Relaxed point defects in HfLiCu3S4 (P-43m)

Each is one defect in a periodic cell, named by the atoms that it adds and removes. Nearby atoms may have rearranged, and its site needn't be the most stable one. Unless it was free, the lattice is the bulk crystal's, which may come from another functional.

One S vacancy (Cu18Hf6Li6S23, charge +2), loosely relaxed in r2SCAN:
53
Lattice="-5.5777 -5.5777 5.5777 -5.5777 5.5777 5.5777 -5.5777 0 -11.1554" pbc="T T T"
Cu -5.96 -0.39 -8.216
S -6.97 1.32 -6.994
Hf -11.135 0.035 -5.558
Cu -8.354 -0.011 -5.565
Hf -5.557 0.033 -5.563
Hf -11.049 -5.468 -5.484
S -6.945 -1.362 -4.229
S -9.766 1.391 -4.197
Cu -11.137 -0.014 -2.78
Cu -5.561 0.015 -2.784
Li -8.336 2.783 -2.765
Li -7.637 -2.08 -2.066
S -9.799 -1.36 -1.373
S -4.209 -1.381 -1.377
S -12.563 1.32 -1.401
S -6.934 1.361 -1.366
S -9.836 4.2 -1.409
Cu -13.785 -0.397 -0.395
Cu -8.355 -5.544 0.031
Cu -11.155 -2.762 -0.025
Cu -5.57 -2.814 0.01
Hf -11.135 0.034 0.021
Cu -8.356 0.024 0.009
Hf -5.565 -0.007 0.01
Cu -2.763 -0.034 -0.039
Cu -11.168 2.815 -0.005
Cu -5.551 2.77 0.002
S -12.558 -1.381 1.312
S -9.774 -4.178 1.367
S -6.948 -1.38 1.364
S -4.187 1.345 1.371
S -9.78 1.406 1.374
S -6.966 4.188 1.367
Li -8.404 -2.744 2.737
Li -2.782 2.75 2.731
Cu -11.112 0.033 2.797
Cu -5.591 -0.014 2.801
Li -8.361 2.786 2.797
S -6.95 -4.339 4.199
S -9.777 -1.382 4.183
S -4.249 -1.401 4.21
S -12.532 1.328 4.194
S -6.932 1.383 4.207
S -4.344 4.213 4.194
Cu -5.963 -2.635 5.201
Cu -8.353 -0.006 5.53
Hf -11.149 -0.033 5.578
Cu -5.583 2.816 5.557
S -6.943 4.207 6.808
S -6.952 -1.396 6.904
S -9.781 1.339 6.951
Cu -11.211 -0.047 8.379
Li -8.418 2.75 8.358

One S vacancy (Cu18Hf6Li6S23, charge -2), loosely relaxed in r2SCAN:
53
Lattice="-5.5777 -5.5777 5.5777 -5.5777 5.5777 5.5777 -5.5777 0 -11.1554" pbc="T T T"
Hf -5.514 0.036 -10.902
Cu -5.27 0.249 -8.343
S -6.821 1.395 -6.923
S -9.754 4.22 -6.838
Cu -10.382 -3.121 -6.237
Cu -8.34 0.089 -5.619
Hf -5.58 -0.023 -5.505
Cu -2.78 -0.021 -5.498
S -9.789 1.343 -4.27
S -7.015 -1.395 -4.197
S -12.565 -1.263 -4.071
S -4.185 1.307 -4.097
Li -9.195 -3.514 -3.773
Cu -5.692 -0.051 -2.75
Cu -11.055 0.016 -2.778
Li -13.923 2.788 -2.764
Li -8.431 2.823 -2.815
Li -13.927 -2.769 -2.704
S -12.309 1.51 -1.477
S -4.284 -1.4 -1.384
S -9.813 -1.358 -1.3
S -6.992 1.372 -1.326
S -9.752 4.255 -1.321
Cu -14.271 0.811 -0.636
Cu -2.755 -0.114 -0.089
Cu -5.65 -2.8 0.001
Hf -11.275 -0.027 0.037
Cu -8.429 -0.012 0.031
Hf -5.594 -0.005 0.017
Cu -11.091 2.796 0.049
Cu -5.583 2.785 0.048
Cu -11.057 -2.804 0.112
S -4.193 1.374 1.342
S -6.976 -1.353 1.399
S -9.833 1.324 1.403
S -12.398 -1.482 1.513
S -6.932 4.186 1.465
Cu -5.591 0.112 2.779
Li -8.392 2.745 2.82
Li -8.335 -2.833 2.902
Cu -11.122 -0.072 2.858
S -4.102 -1.167 4.045
S -6.975 1.313 4.241
S -6.924 -4.212 4.307
S -9.747 -1.357 4.317
S -12.537 1.321 4.254
Cu -5.634 2.775 5.523
Hf -5.588 -0.104 5.581
Hf -11.165 -0.006 5.663
Cu -8.37 0.062 5.733
S -7.078 4.054 6.831
S -9.835 1.419 7.004
Cu -11.103 0.025 8.528

One S vacancy (Cu18Hf6Li6S23, charge -1, atomic moments summing to 0.5 μB), loosely relaxed in r2SCAN:
53
Lattice="-5.5777 -5.5777 5.5777 -5.5777 5.5777 5.5777 -5.5777 0 -11.1554" pbc="T T T"
Cu -5.699 -0.141 -8.297
S -6.889 1.375 -6.932
Cu -10.339 -3.063 -6.05
Cu -8.343 0.053 -5.59
Hf -5.568 -0.008 -5.527
Hf -11.078 -5.52 -5.411
S -6.974 -1.384 -4.192
S -9.781 1.349 -4.25
S -12.548 -1.29 -4.104
S -4.173 1.328 -4.143
Li -8.998 -3.446 -3.521
Cu -11.071 0.004 -2.786
Cu -5.623 -0.043 -2.761
Li -13.953 2.772 -2.775
Li -8.383 2.786 -2.805
Li -13.947 -2.752 -2.737
S -12.33 1.502 -1.478
S -4.231 -1.387 -1.355
S -9.805 -1.378 -1.335
S -15.361 -1.337 -1.293
S -6.964 1.365 -1.349
S -9.783 4.213 -1.347
Cu -14.228 0.841 -0.5
Cu -5.65 -2.79 -0.012
Cu -2.751 -0.058 -0.006
Hf -11.245 -0.025 0.012
Cu -8.413 -0.019 0.002
Hf -5.586 0.002 0.016
Cu -5.572 2.795 0.021
Cu -8.363 5.572 0.012
Cu -11.068 -2.794 0.087
Cu -11.11 2.794 0.055
S -6.973 -1.348 1.394
S -9.812 1.32 1.38
S -4.197 1.387 1.357
S -6.95 4.198 1.407
S -12.432 -1.454 1.469
Cu -11.116 -0.068 2.819
Cu -5.604 0.108 2.785
Li -8.386 2.753 2.797
Li -8.335 -2.817 2.873
S -4.112 -1.184 4.068
S -12.549 1.34 4.197
S -6.912 -4.223 4.295
S -9.747 -1.351 4.286
S -6.962 1.357 4.261
Hf -5.587 -0.074 5.585
Hf -11.176 0.007 5.612
Cu -5.601 2.792 5.574
Cu -8.373 0.049 5.71
S -7 4.135 6.949
S -9.845 1.409 6.983
Cu -11.143 0.008 8.467

One Cu vacancy (Cu17Hf6Li6S24, charge -1), loosely relaxed in r2SCAN:
53
Lattice="-5.5777 -5.5777 5.5777 -5.5777 5.5777 5.5777 -5.5777 0 -11.1554" pbc="T T T"
Cu -5.635 0.1 -8.375
S -6.958 1.393 -6.901
Cu -8.366 -0.003 -5.583
Hf -5.57 0.004 -5.579
Cu -11.213 -2.781 -5.499
S -9.769 1.393 -4.265
S -12.465 4.25 -4.251
S -6.931 -1.378 -4.216
S -12.531 -1.317 -4.169
S -4.159 1.333 -4.199
S -9.878 -4.093 -4.114
Li -13.941 -2.778 -2.775
Li -8.406 -2.759 -2.768
Cu -5.568 -0.024 -2.79
Cu -11.092 0.1 -2.788
Li -13.9 2.821 -2.815
Li -8.371 2.794 -2.804
S -12.426 1.486 -1.472
S -4.19 -1.374 -1.368
S -6.951 1.346 -1.372
S -9.777 4.264 -1.415
S -9.842 -1.326 -1.337
Cu -11.09 2.796 -0.089
Cu -5.577 -2.8 -0.008
Hf -16.56 0.007 -0.008
Hf -11.329 0.01 -0.002
Cu -8.428 -0.001 -0.002
Hf -5.577 -0.016 -0.002
Cu -2.725 0.001 -0.006
Cu -5.575 2.77 -0.005
Cu -11.097 -2.78 0.085
S -9.834 1.342 1.332
S -6.988 4.187 1.317
S -6.963 -1.378 1.36
S -4.199 1.348 1.364
S -12.416 -1.468 1.487
Li -8.403 2.753 2.748
Li -8.329 -2.825 2.822
Cu -11.073 -0.08 2.786
Cu -5.581 -0.026 2.784
S -4.316 4.119 4.088
S -6.895 -4.235 4.237
S -4.222 -1.377 4.211
S -6.993 1.331 4.188
S -12.491 1.366 4.18
S -9.74 -1.388 4.254
Cu -13.936 0.008 5.521
Cu -5.635 2.797 5.477
Hf -11.155 -0.01 5.575
Cu -8.373 0.008 5.63
Hf -5.586 0.006 5.574
S -9.816 1.37 6.964
Cu -11.228 -0.072 8.359

One Hf vacancy (Cu18Hf5Li6S24, charge -4), loosely relaxed in r2SCAN:
53
Lattice="-5.5777 -5.5777 5.5777 -5.5777 5.5777 5.5777 -5.5777 0 -11.1554" pbc="T T T"
S -7.092 -1.332 -9.637
Cu -5.588 0.207 -9.25
Li -8.369 -2.806 -8.298
S -7.03 1.497 -6.841
Hf -5.565 -0.048 -5.85
Hf -11.147 -0.001 -5.581
Cu -8.355 0.001 -5.609
S -6.894 -1.412 -4.396
S -4.219 1.212 -4.304
S -12.512 -1.332 -4.186
S -9.641 -3.887 -4.086
S -9.705 1.187 -4.128
Cu -5.63 -0.118 -2.942
Li -8.383 2.676 -2.839
Li -8.224 -2.704 -2.676
Cu -11.114 -0.052 -2.745
S -4.347 -1.521 -1.599
S -6.925 1.248 -1.406
S -12.41 1.389 -1.412
S -9.665 4.041 -1.365
S -9.844 -1.406 -1.253
Cu -5.547 -2.859 -0.13
Hf -5.424 -0.068 -0.086
Cu -14.816 0.25 -0.084
Cu -8.366 -0.058 0
Cu -11.025 2.708 -0.047
Cu -5.699 2.711 0.037
Cu -8.362 5.359 0.002
Cu -11.173 -2.858 0.138
Hf -11.31 -0.069 0.084
Cu -1.935 0.267 0.074
S -6.884 -1.401 1.258
S -9.807 1.247 1.402
S -4.3 1.389 1.39
S -7.065 4.028 1.362
S -12.382 -1.523 1.602
Li -8.513 -2.69 2.677
Cu -5.6 -0.038 2.74
Li -8.351 2.673 2.838
Cu -11.102 -0.113 2.946
S -7.086 -3.879 4.07
S -7.013 1.196 4.126
S -4.205 -1.311 4.173
S -12.505 1.212 4.316
S -9.834 -1.404 4.399
Cu -5.624 -3.086 5.621
Cu -8.368 0.004 5.602
Cu -5.588 3.964 5.553
Hf -11.16 -0.049 5.866
S -9.682 1.499 6.84
Li -8.352 -2.816 8.298
Cu -11.149 0.214 9.203
S -9.646 -1.325 9.604

One Hf vacancy (Cu18Hf5Li6S24, charge -3, atomic moments summing to 0.9 μB), loosely relaxed in r2SCAN:
53
Lattice="-5.5777 -5.5777 5.5777 -5.5777 5.5777 5.5777 -5.5777 0 -11.1554" pbc="T T T"
Cu -5.619 0.168 -9.069
Li -8.383 -2.805 -8.296
S -6.974 1.429 -6.926
Hf -5.558 -0.072 -5.79
Cu -8.352 -0.01 -5.614
Hf -11.151 0.06 -5.58
S -6.911 -1.427 -4.376
S -4.211 1.203 -4.287
S -12.499 -1.322 -4.203
S -9.714 -3.909 -4.092
S -9.678 1.219 -4.133
Cu -5.634 -0.138 -2.908
Cu -11.095 -0.04 -2.758
Li -8.341 2.672 -2.813
Li -8.245 -2.735 -2.696
S -4.355 -1.545 -1.562
S -15.201 -1.32 -1.5
S -6.907 1.255 -1.381
S -12.447 1.369 -1.41
S -9.698 4.076 -1.404
S -9.831 -1.4 -1.278
Cu -5.59 -2.87 -0.094
Hf -5.425 -0.08 -0.065
Cu -14.777 0.343 -0.148
Cu -11.051 2.703 -0.073
Cu -8.363 -0.053 -0.002
Cu -8.361 5.357 -0.001
Cu -11.138 -2.871 0.089
Hf -11.304 -0.079 0.062
Cu -5.665 2.708 0.064
Cu -2.002 0.363 0.163
S -6.894 -1.398 1.277
S -9.816 1.252 1.377
S -4.263 1.367 1.396
S -7.026 4.071 1.402
S -1.546 -1.32 1.491
S -12.372 -1.548 1.56
Li -8.483 -2.732 2.69
Cu -5.621 -0.033 2.754
Li -8.387 2.671 2.81
Cu -11.091 -0.135 2.904
S -7.028 -3.915 4.09
S -7.033 1.232 4.131
S -4.23 -1.323 4.197
S -12.515 1.203 4.283
S -9.809 -1.419 4.372
Cu -5.591 -2.968 5.583
Cu -8.374 0.007 5.606
Cu -5.593 4.027 5.568
Hf -11.167 -0.069 5.791
S -9.75 1.437 6.92
Li -8.341 -2.801 8.3
Cu -11.127 0.166 9.048

One interstitial S atom (Cu18Hf6Li6S25, charge -2), loosely relaxed in r2SCAN:
55
Lattice="-5.5777 -5.5777 5.5777 -5.5777 5.5777 5.5777 -5.5777 0 -11.1554" pbc="T T T"
Cu -5.718 -0.121 -8.375
S -6.938 1.353 -7.046
Hf -5.573 0.048 -5.592
Cu -8.375 0.174 -5.633
S -9.783 1.399 -4.26
S -4.13 1.346 -4.217
S -10.163 -4.13 -4.148
S -7.045 -1.012 -4.134
Li -13.935 -2.752 -2.774
Li -8.386 -2.776 -2.78
Cu -11.044 -0.094 -2.816
Cu -5.544 0.155 -2.787
Li -8.344 2.826 -2.817
Li -13.892 2.745 -2.713
S -12.409 1.268 -1.693
S -9.731 -1.377 -1.429
S -4.247 -1.401 -1.382
S -6.887 1.413 -1.381
S -15.292 -1.332 -1.297
S -9.83 4.145 -1.327
S -7.024 -4.137 -0.979
Cu -11.009 -2.787 -0.159
Cu -8.344 -0.09 -0.126
Cu -2.826 -0.059 -0.073
Hf -5.583 0.001 -0.002
Hf -0.076 -0.016 -0.019
Cu -5.51 2.789 -0.04
Hf -11.243 0.056 0.093
Cu -11.282 2.822 0.1
Cu -5.528 -2.79 0.208
Cu -14.031 0.128 0.182
Cu -8.361 5.452 0.154
S -12.414 -1.756 1.24
S -9.45 1.275 1.248
S -4.154 1.362 1.34
S -6.889 -1.36 1.428
S -6.86 4.114 1.436
S -12.631 1.446 1.499
Li -8.404 -2.742 2.761
Cu -5.521 0.014 2.787
Li -8.422 2.734 2.75
Cu -11.29 0.168 2.886
S -7 -4.271 4.097
S -9.826 -1.299 4.138
S -4.209 -1.374 4.2
S -6.915 1.38 4.175
Cu -5.778 -2.795 5.49
Cu -8.361 0.013 5.504
Cu -5.551 2.786 5.545
Hf -5.577 -0.004 5.572
Hf -11.135 -0.011 5.651
S -7.007 -1.381 6.865
S -7.018 4.13 6.879
S -9.699 1.329 6.995
Cu -11.068 -0.066 8.392

One interstitial S atom (Cu18Hf6Li6S25, charge -1, atomic moments summing to 0.8 μB), loosely relaxed in r2SCAN:
55
Lattice="-5.5777 -5.5777 5.5777 -5.5777 5.5777 5.5777 -5.5777 0 -11.1554" pbc="T T T"
Cu -5.813 -0.121 -8.371
S -6.976 1.414 -7.024
Cu -8.368 0.091 -5.708
Hf -5.557 0.137 -5.608
Cu -11.068 2.772 -5.63
S -9.727 1.362 -4.3
S -6.993 -1.062 -4.203
S -10.13 -4.177 -4.077
Cu -11 -0.048 -2.819
Cu -5.493 0.075 -2.806
Li -8.407 2.772 -2.764
Li -8.425 -2.794 -2.725
Li -13.907 2.736 -2.741
S -12.259 1.42 -1.692
S -9.777 -1.387 -1.4
S -4.252 -1.434 -1.403
S -6.856 1.383 -1.439
S -15.233 -1.303 -1.261
S -9.835 4.214 -1.318
S -7.091 -4.227 -1.023
Cu -8.347 -0.046 -0.193
Cu -11.086 -2.708 -0.076
Cu -2.813 -0.086 -0.101
Cu -5.489 2.765 -0.081
Hf -5.579 -0.024 -0.027
Hf -0.062 -0.033 0.003
Hf -11.208 0.119 0.048
Cu -5.583 -2.82 0.137
Cu -11.243 2.892 0.085
Cu -8.357 5.433 0.265
Cu -14.042 0.022 0.52
S -9.449 1.403 1.098
S -12.489 -1.632 1.337
S -4.148 1.33 1.307
S -9.719 -4.184 1.401
S -6.928 -1.366 1.376
S -12.583 1.553 1.482
S -6.832 4.095 1.459
Li -8.359 -2.732 2.806
Cu -5.525 -0.01 2.758
Li -8.394 2.721 2.757
Cu -11.595 -0.029 2.883
S -6.965 -4.279 4.123
S -9.838 -1.283 4.115
S -4.211 -1.401 4.187
S -6.887 1.376 4.155
Cu -5.746 -2.813 5.535
Cu -8.358 0.036 5.481
Hf -5.567 -0.018 5.554
Hf -11.142 -0.035 5.652
S -6.987 -1.36 6.887
S -7.01 4.102 6.87
S -9.719 1.344 6.961
Li -8.403 -2.734 8.336
Cu -11.014 -0.058 8.406

One interstitial Hf atom (Cu18Hf7Li6S24, charge +4), loosely relaxed in r2SCAN:
55
Lattice="-5.5777 -5.5777 5.5777 -5.5777 5.5777 5.5777 -5.5777 0 -11.1554" pbc="T T T"
Li -8.295 2.685 -8.434
Cu -5.657 -0.114 -8.211
S -9.697 -1.528 -6.934
S -6.913 1.288 -6.829
Hf -8.341 -3.028 -5.635
Cu -8.347 -0.071 -5.566
Cu -11.121 2.782 -5.556
Cu -11.265 -2.816 -5.465
Hf -5.5 -0.007 -5.417
S -9.765 1.291 -4.279
S -7.031 -1.572 -4.231
S -12.388 4.232 -4.175
S -9.829 -4.048 -4.019
Cu -11.081 -0.061 -2.874
Li -8.416 2.692 -2.683
Cu -5.032 0.489 -2.589
Li -8.151 -2.566 -2.231
S -12.376 1.499 -1.563
S -9.907 -1.33 -1.353
S -6.865 1.348 -1.417
S -4.104 -1.323 -1.333
S -9.728 4.275 -1.296
Cu -8.41 -0.002 -0.064
Cu -10.978 2.744 -0.097
Cu -11.154 -2.8 0.029
Cu -5.564 -2.823 0.027
Cu -13.924 -1.35 0.036
Hf -16.575 -0.024 0.04
Hf -11.278 -0.021 0.033
Hf -5.578 -0.044 0.002
Cu -5.556 2.743 0.007
Cu -2.72 0.021 0.07
S -9.608 -4.092 1.278
S -9.791 1.308 1.306
S -7.01 -1.341 1.367
S -4.26 1.326 1.44
S -6.939 4.181 1.396
S -12.396 -1.513 1.559
Li -3.504 -2.015 1.826
Cu -6.089 0.439 2.626
Li -8.424 2.816 2.739
Cu -10.995 0.007 2.832
Li -8.262 -2.762 2.883
S -4.294 4.074 4.09
S -9.721 -1.393 4.245
S -12.426 1.325 4.204
S -6.88 -4.265 4.317
S -7.062 1.482 4.332
Hf -5.613 0.005 5.479
Hf -11.116 -0.054 5.616
Cu -13.872 0.028 5.583
Cu -8.375 0.04 5.628
S -6.953 -1.314 6.923
S -9.792 1.343 7.021
Cu -11.229 0.022 8.387

One interstitial Hf atom (Cu18Hf7Li6S24, charge +3, atomic moments summing to 0.6 μB), loosely relaxed in r2SCAN:
55
Lattice="-5.5777 -5.5777 5.5777 -5.5777 5.5777 5.5777 -5.5777 0 -11.1554" pbc="T T T"
Li -8.294 2.715 -8.362
Cu -5.648 -0.061 -8.2
S -9.696 -1.642 -6.889
S -6.937 1.26 -6.785
Hf -8.349 -3.296 -5.643
Cu -8.347 -0.201 -5.571
Cu -11.149 2.776 -5.534
Hf -5.53 -0.034 -5.383
S -7.041 -1.696 -4.271
S -9.73 1.256 -4.319
S -12.394 4.232 -4.154
S -9.991 -3.959 -3.884
Cu -11.026 -0.072 -2.899
Li -8.401 2.73 -2.752
Cu -5.033 0.487 -2.579
Li -8.303 -2.731 -2.368
S -12.235 1.574 -1.685
S -6.859 1.359 -1.414
S -9.848 -1.33 -1.349
S -4.107 -1.327 -1.332
S -9.73 4.294 -1.291
Cu -10.982 2.766 -0.106
Cu -11.121 -2.803 0.011
Cu -5.553 -2.822 0.034
Cu -13.913 -0.676 -0.005
Hf -11.249 0.023 -0.022
Cu -8.386 -0.002 -0.034
Hf -5.569 -0.04 0.009
Cu -5.549 2.744 0.011
Hf -16.566 0.018 0.078
Cu -2.715 -0.012 0.077
S -9.618 -4.1 1.285
S -9.782 1.316 1.318
S -12.416 -1.486 1.45
S -6.994 -1.338 1.379
S -4.252 1.33 1.449
S -6.938 4.176 1.393
Li -3.472 -2.047 1.907
Cu -6.084 0.449 2.626
Li -8.421 2.811 2.739
Cu -11.05 -0.045 2.795
Li -8.261 -2.77 2.89
S -9.731 -1.391 4.239
S -12.43 1.334 4.208
S -4.286 4.064 4.168
S -6.892 -4.279 4.309
S -7.062 1.479 4.335
Hf -5.59 -0.02 5.454
Hf -11.121 -0.052 5.613
Cu -13.884 0.034 5.581
Cu -8.372 0.043 5.63
Cu -5.723 -2.808 5.702
S -6.956 -1.295 6.925
S -9.797 1.33 7.025
Cu -11.196 -0.056 8.418

S in place of one Li atom (Cu18Hf6Li5S25, charge +1), loosely relaxed in r2SCAN:
54
Lattice="-5.5777 -5.5777 5.5777 -5.5777 5.5777 5.5777 -5.5777 0 -11.1554" pbc="T T T"
S -6.857 -1.235 -9.69
Cu -5.394 0.178 -8.404
S -7.166 1.316 -6.915
Hf -5.563 0.051 -5.592
Cu -8.381 -0.046 -5.518
Cu -11.164 2.809 -5.512
S -9.68 -4.207 -4.482
S -12.5 -1.366 -4.227
S -6.984 -1.347 -4.176
S -9.804 1.39 -4.196
S -4.221 1.273 -4.006
Cu -5.607 -0.084 -2.779
Cu -11.2 0.069 -2.808
Li -8.324 2.809 -2.827
S -9.664 -4.026 -1.529
S -9.717 -1.099 -1.438
S -12.579 1.405 -1.408
S -6.957 1.363 -1.375
S -4.157 -1.363 -1.304
S -9.847 4.023 -1.318
Cu -11.024 -2.696 -0.278
Cu -8.339 -5.373 -0.205
Cu -13.933 -0.099 -0.196
Cu -5.511 -2.785 0.019
Hf -5.566 0.02 -0.006
Hf -11.144 0.133 -0.016
Cu -5.664 2.807 -0.04
Cu -8.357 0.079 0.052
Cu -2.781 0.083 0.074
Cu -11.259 2.853 0.095
S -12.417 -1.459 1.209
S -7.059 4.32 1.241
S -6.936 -1.345 1.364
S -9.775 1.407 1.421
S -4.255 1.423 1.372
Li -8.351 -2.775 2.736
Li -2.79 -2.72 2.758
Cu -11.027 -0.086 2.759
Cu -5.594 0.029 2.779
Li -8.345 2.849 2.797
S -12.278 1.405 4.1
S -4.281 4.15 4.11
S -6.989 -4.189 4.179
S -9.738 -1.426 4.216
S -4.227 -1.356 4.182
S -6.964 1.406 4.231
Cu -5.567 -2.787 5.519
Hf -11.07 0.004 5.55
Cu -8.331 0.002 5.589
Hf -5.575 0.023 5.558
S -9.761 1.361 6.983
Li -8.359 -2.777 8.313
Cu -11.265 0.022 8.302
Hf -11.159 0 11.05

S in place of one Li atom (Cu18Hf6Li5S25, charge +3), loosely relaxed in r2SCAN:
54
Lattice="-5.5777 -5.5777 5.5777 -5.5777 5.5777 5.5777 -5.5777 0 -11.1554" pbc="T T T"
S -6.861 -1.233 -9.708
Cu -5.442 0.167 -8.387
S -7.168 1.253 -6.903
Hf -5.577 0.016 -5.594
Cu -8.38 -0.126 -5.509
Cu -11.142 2.823 -5.513
S -9.663 -4.181 -4.443
S -6.975 -1.369 -4.173
S -9.791 1.372 -4.206
S -4.284 1.289 -4.018
Li -8.314 2.798 -2.853
Cu -5.645 -0.106 -2.781
Cu -11.182 0.036 -2.825
S -9.649 -4.05 -1.549
S -9.684 -1.143 -1.475
S -12.553 1.397 -1.393
S -6.959 1.37 -1.378
S -4.17 -1.336 -1.335
S -9.867 3.994 -1.285
Cu -8.37 -5.426 -0.213
Cu -10.943 -2.761 -0.167
Cu -13.922 -0.081 -0.167
Hf -11.119 0.083 -0.05
Cu -5.553 -2.763 -0.018
Cu -8.34 0.042 0.023
Hf -5.55 0.048 0.005
Cu -5.669 2.832 -0.04
Cu -2.77 0.107 0.074
Cu -11.264 2.818 0.13
S -12.395 -1.472 1.21
S -7.053 4.344 1.242
S -6.923 -1.331 1.36
S -9.775 1.383 1.399
S -4.25 1.451 1.378
Li -2.787 -2.731 2.746
Cu -11.067 -0.083 2.744
Li -8.332 -2.741 2.771
Cu -5.594 0.045 2.781
Li -8.338 2.848 2.778
S -12.314 1.428 4.07
S -4.264 4.179 4.131
S -6.972 -4.173 4.195
S -9.762 -1.395 4.211
S -4.226 -1.353 4.191
S -6.962 1.437 4.225
Hf -11.085 0.033 5.539
Hf -5.587 0.041 5.543
Cu -5.566 -2.774 5.565
Cu -8.342 0.036 5.584
S -6.937 -1.345 6.921
S -9.781 1.396 6.956
Li -8.361 -2.751 8.318
Cu -11.257 0.056 8.302
Hf -11.145 0.02 11.062

S in place of one Li atom (Cu18Hf6Li5S25, charge -1), loosely relaxed in r2SCAN:
54
Lattice="-5.5777 -5.5777 5.5777 -5.5777 5.5777 5.5777 -5.5777 0 -11.1554" pbc="T T T"
Cu -5.566 -0.059 -8.426
S -6.942 1.389 -6.963
S -9.741 -1.408 -6.936
Cu -8.304 -0.008 -5.58
Hf -5.512 0.067 -5.628
Hf -11.109 -0.067 -5.547
S -9.752 -4.395 -4.371
S -12.519 -1.383 -4.193
S -6.842 -1.296 -4.243
S -9.763 1.358 -4.204
Li -13.89 -2.831 -2.818
Cu -5.531 0.018 -2.818
Cu -11.184 0.14 -2.763
Li -8.353 2.779 -2.786
S -9.588 -2.659 -2.731
S -4.199 -1.374 -1.388
S -12.553 1.413 -1.354
S -6.911 1.394 -1.364
S -9.745 4.227 -1.409
S -9.722 -1.169 -1.208
Cu -13.955 -0.122 -0.12
Cu -5.556 -2.801 -0.011
Hf -5.567 -0.01 -0.013
Cu -2.793 -0.03 -0.017
Cu -5.538 2.776 -0.002
Cu -11.124 2.862 0.009
Cu -11.155 -2.73 0.12
Hf -11.195 0.093 0.069
Cu -8.354 0.143 0.126
S -9.728 -4.16 1.355
S -6.917 -1.359 1.388
S -12.539 -1.346 1.396
S -4.175 1.341 1.364
S -9.787 1.454 1.434
S -6.942 4.185 1.351
Li -8.338 -2.779 2.781
Cu -11.129 0.033 2.823
Cu -5.521 -0.043 2.797
Li -8.3 2.789 2.831
S -4.223 4.108 4.127
S -6.961 -4.245 4.167
S -9.744 -1.385 4.202
S -6.905 1.3 4.213
S -12.443 1.36 4.231
Cu -5.539 -2.868 5.531
Cu -13.885 0.037 5.526
Hf -5.614 5.475 5.501
Hf -11.11 -0.02 5.586
Cu -8.326 -0.043 5.601
Cu -5.571 2.714 5.567
S -6.973 4.146 6.924
S -9.752 1.356 6.962
Cu -11.153 -0.036 8.335
Li -8.368 2.775 8.359

S in place of one Li atom (Cu18Hf6Li5S25, charge -3), loosely relaxed in r2SCAN:
54
Lattice="-5.5777 -5.5777 5.5777 -5.5777 5.5777 5.5777 -5.5777 0 -11.1554" pbc="T T T"
Cu -5.648 -0.055 -8.487
S -6.933 1.504 -7.073
S -9.743 -1.4 -6.944
Hf -5.417 0.239 -5.751
Cu -8.271 0.134 -5.673
Hf -11.074 -0.082 -5.515
S -6.793 -1.07 -4.381
S -9.952 -4.377 -4.349
S -9.767 1.385 -4.197
S -12.464 -1.414 -4.147
Cu -5.51 0.12 -2.885
S -8.406 -2.893 -2.842
Li -8.368 2.804 -2.791
Cu -11.21 0.113 -2.687
S -4.267 -1.406 -1.432
S -6.964 1.385 -1.386
S -9.727 4.252 -1.447
S -12.625 1.49 -1.344
S -9.927 -1.081 -1.194
Hf -5.658 -0.074 -0.059
Cu -2.879 -0.087 -0.078
Cu -5.56 -2.883 0.026
Cu -11.18 -2.578 0.014
Cu -14.07 -0.058 -0.009
Cu -5.569 2.695 -0.008
Cu -11.144 2.999 -0.027
Cu -8.461 0.128 0.104
Hf -11.311 0.239 0.177
S -9.672 -4.084 1.338
S -4.236 1.259 1.331
S -6.978 -1.397 1.37
S -12.581 -1.329 1.445
S -6.946 4.108 1.403
S -9.792 1.508 1.493
Li -2.842 2.763 2.693
Li -8.332 -2.785 2.777
Li -2.818 -2.791 2.803
Cu -5.568 -0.106 2.79
Cu -11.101 -0.045 2.906
Li -8.303 2.769 2.888
S -7.01 -4.231 4.131
S -9.695 -1.462 4.215
S -6.912 1.251 4.241
S -4.199 4.106 4.164
S -12.364 1.219 4.348
Hf -5.727 5.419 5.456
Cu -5.592 -2.895 5.552
Cu -8.274 -0.09 5.649
Cu -13.819 -0.05 5.593
Cu -5.591 2.687 5.572
Hf -11.012 -0.144 5.69
S -7.043 4.11 6.939
S -9.714 1.341 7.015
Cu -11.154 -0.051 8.363

S in place of one Li atom (Cu18Hf6Li5S25, charge +2, atomic moments summing to 0.8 μB), loosely relaxed in r2SCAN:
54
Lattice="-5.5777 -5.5777 5.5777 -5.5777 5.5777 5.5777 -5.5777 0 -11.1554" pbc="T T T"
S -6.854 -1.229 -9.696
Cu -5.397 0.17 -8.399
S -7.168 1.298 -6.892
Hf -5.564 0.041 -5.598
Cu -8.377 -0.079 -5.497
Cu -11.16 2.817 -5.511
S -9.667 -4.192 -4.467
S -6.976 -1.353 -4.177
S -9.802 1.383 -4.197
S -4.241 1.256 -4.004
Cu -5.615 -0.12 -2.78
Cu -11.199 0.057 -2.814
Li -8.32 2.804 -2.834
S -9.656 -4.027 -1.538
S -9.707 -1.113 -1.457
S -12.566 1.406 -1.401
S -6.952 1.355 -1.383
S -4.158 -1.357 -1.31
S -9.861 4.018 -1.308
Cu -11.034 -2.719 -0.275
Cu -8.352 -5.382 -0.198
Cu -13.926 -0.092 -0.185
Cu -5.529 -2.78 0.009
Hf -5.558 0.027 0.005
Hf -11.136 0.112 -0.03
Cu -8.349 0.06 0.038
Cu -5.666 2.811 -0.043
Cu -2.774 0.097 0.078
Cu -11.27 2.847 0.106
S -12.413 -1.467 1.201
S -7.052 4.329 1.238
S -6.932 -1.341 1.367
S -9.776 1.401 1.405
S -4.252 1.435 1.378
Li -2.791 -2.723 2.748
Li -8.345 -2.765 2.754
Cu -11.038 -0.083 2.75
Cu -5.595 0.037 2.782
Li -8.338 2.85 2.786
S -12.294 1.411 4.088
S -4.277 4.166 4.123
S -6.978 -4.182 4.188
S -9.752 -1.412 4.213
S -4.219 -1.348 4.191
S -6.966 1.419 4.228
Cu -5.562 -2.779 5.538
Hf -11.075 0.012 5.545
Cu -8.334 0.012 5.584
Hf -5.582 0.032 5.554
S -6.928 -1.359 6.926
S -9.769 1.371 6.969
Li -8.366 -2.761 8.315
Cu -11.262 0.032 8.303
Hf -11.151 0.011 11.053
